Relaxed surfaces of YBe2 (P6/mmm)

Miller indices refer to the conventional cell with roughly a = 3.9 Å, c = 3.8 Å. A slab's termination, or an adsorbate's site, needn't be the most stable one. Unless it was free, the lattice is the bulk crystal's, which may come from another functional.

A (10-11) slab (12 Be and 6 Y atoms), relaxed in r2SCAN with the first 6 atoms held:
18
Lattice="4.0371 0 0 2.0185 5.0042 0 0 0 28.6407" pbc="T T F"
Be 4.037 0.585 12.653
Y 2.019 2.68 13.07
Be 4.037 4.775 13.487
Be 4.037 3.147 15.154
Y 4.037 0.238 15.571
Be 2.019 2.333 15.988
Y 4.037 2.936 7.891
Be 2.019 0.941 8.418
Be 4.037 0.005 8.795
Be 2.019 2.675 9.821
Be 4.037 1.752 10.509
Y 4.037 4.69 10.807
Y 4.037 3.232 17.833
Be 2.019 1.166 18.132
Be 4.037 0.243 18.819
Be 2.019 2.913 19.846
Be 4.037 1.977 20.223
Y 4.037 4.986 20.749

A (11-22) slab (40 Be and 20 Y atoms), relaxed in r2SCAN with the first 18 atoms held:
60
Lattice="5.3959 0 0 0 13.9849 0 0 0 28.6931" pbc="T T F"
Y 4.751 0 13.007
Be 2.053 1.165 13.007
Be 2.053 5.827 13.007
Y 4.751 6.992 13.007
Be 2.053 8.158 13.007
Be 2.053 12.819 13.007
Be 0.543 2.331 14.347
Y 3.241 3.496 14.347
Be 0.543 4.662 14.347
Be 0.543 9.323 14.347
Y 3.241 10.489 14.347
Be 0.543 11.654 14.347
Y 1.731 0 15.686
Be 4.429 1.165 15.686
Be 4.429 5.827 15.686
Y 1.731 6.992 15.686
Be 4.429 8.158 15.686
Be 4.429 12.819 15.686
Y 0.462 0 7.743
Be 3.209 1.12 8.426
Be 3.209 12.865 8.426
Y 4.264 3.675 8.862
Y 4.264 10.31 8.862
Be 1.509 2.34 9.213
Be 1.509 11.645 9.213
Be 1.648 4.443 9.659
Be 1.648 9.542 9.659
Be 4.818 1.195 9.997
Be 4.818 12.79 9.997
Y 2.548 6.992 10.292
Be 5.322 5.848 10.428
Be 5.322 8.137 10.428
Y 2.072 0 10.588
Be 3.263 2.425 11.214
Be 3.263 11.56 11.214
Be 3.364 4.638 11.378
Be 3.364 9.347 11.378
Y 0.599 3.403 11.831
Y 0.599 10.582 11.831
Y 0.486 3.403 16.863
Y 0.486 10.582 16.863
Be 3.117 4.638 17.315
Be 3.117 9.347 17.315
Be 3.219 2.425 17.479
Be 3.219 11.56 17.479
Y 4.409 0 18.105
Be 1.159 5.848 18.265
Be 1.159 8.137 18.265
Y 3.934 6.992 18.401
Be 1.664 1.195 18.696
Be 1.664 12.79 18.696
Be 4.834 4.443 19.034
Be 4.834 9.542 19.034
Be 4.973 2.34 19.48
Be 4.973 11.645 19.48
Y 2.217 3.675 19.831
Y 2.217 10.31 19.831
Be 3.272 1.12 20.267
Be 3.272 12.865 20.267
Y 0.623 0 20.95
